Relaxed point defects in CoNi5 (P-6m2)

Each is one defect in a periodic cell, named by the atoms that it adds and removes. Nearby atoms may have rearranged, and its site needn't be the most stable one. Unless it was free, the lattice is the bulk crystal's, which may come from another functional.

One interstitial H atom (Co9HNi45, net moment 49.6 μB), relaxed in r2SCAN with the lattice free:
55
Lattice="3.6855 6.3835 0 3.6855 -6.3835 0 0 0 -12.1685" pbc="T T T"
Ni 3.684 -4.951 -10.163
Ni 2.456 -2.824 -10.161
Ni 4.913 -2.823 -10.161
Ni 1.227 -0.697 -10.163
Ni 3.685 -0.697 -10.161
Ni 6.141 -0.697 -10.161
Ni 2.457 1.432 -10.163
Ni 4.913 1.432 -10.161
Ni 3.684 3.56 -10.161
Ni 3.684 -6.371 -8.13
Ni 2.456 -4.243 -8.128
Ni 4.913 -4.242 -8.13
Ni 1.227 -2.114 -8.128
Ni 3.683 -2.115 -8.123
Ni 6.143 -2.115 -8.123
Ni 2.457 0.013 -8.13
Ni 4.913 0.015 -8.123
Ni 3.684 2.141 -8.128
Ni 3.656 -4.935 -6.111
Ni 2.458 -2.823 -6.088
Ni 4.913 -2.814 -6.093
Ni 1.227 -0.729 -6.111
Ni 3.693 -0.701 -6.093
Ni 6.133 -0.701 -6.093
Ni 2.485 1.448 -6.111
Ni 4.913 1.429 -6.088
Ni 3.682 3.561 -6.088
H 1.227 0.722 -5.076
Ni 3.683 -2.116 -4.052
Ni 6.143 -2.116 -4.052
Ni 4.913 0.015 -4.052
Ni 2.447 -4.238 -4.048
Ni 4.913 -4.211 -4.034
Ni 1.227 -2.124 -4.048
Ni 2.483 -0.002 -4.034
Ni 7.343 -0.002 -4.034
Ni 3.693 2.146 -4.048
Ni 3.684 -4.952 -2.006
Ni 2.457 -2.823 -2.012
Ni 4.913 -2.824 -2.008
Ni 1.227 -0.696 -2.006
Ni 3.684 -0.696 -2.008
Ni 6.141 -0.696 -2.008
Ni 2.456 1.432 -2.006
Ni 4.913 1.431 -2.012
Ni 3.683 3.56 -2.012
Co 3.684 -6.371 -0.001
Co 2.455 -4.242 -0.002
Co 4.913 -4.241 -0.001
Co 1.227 -2.116 -0.002
Co 3.685 -2.114 -0.001
Co 6.141 -2.114 -0.001
Co 2.457 0.013 -0.001
Co 4.913 0.013 -0.001
Co 3.685 2.142 -0.002
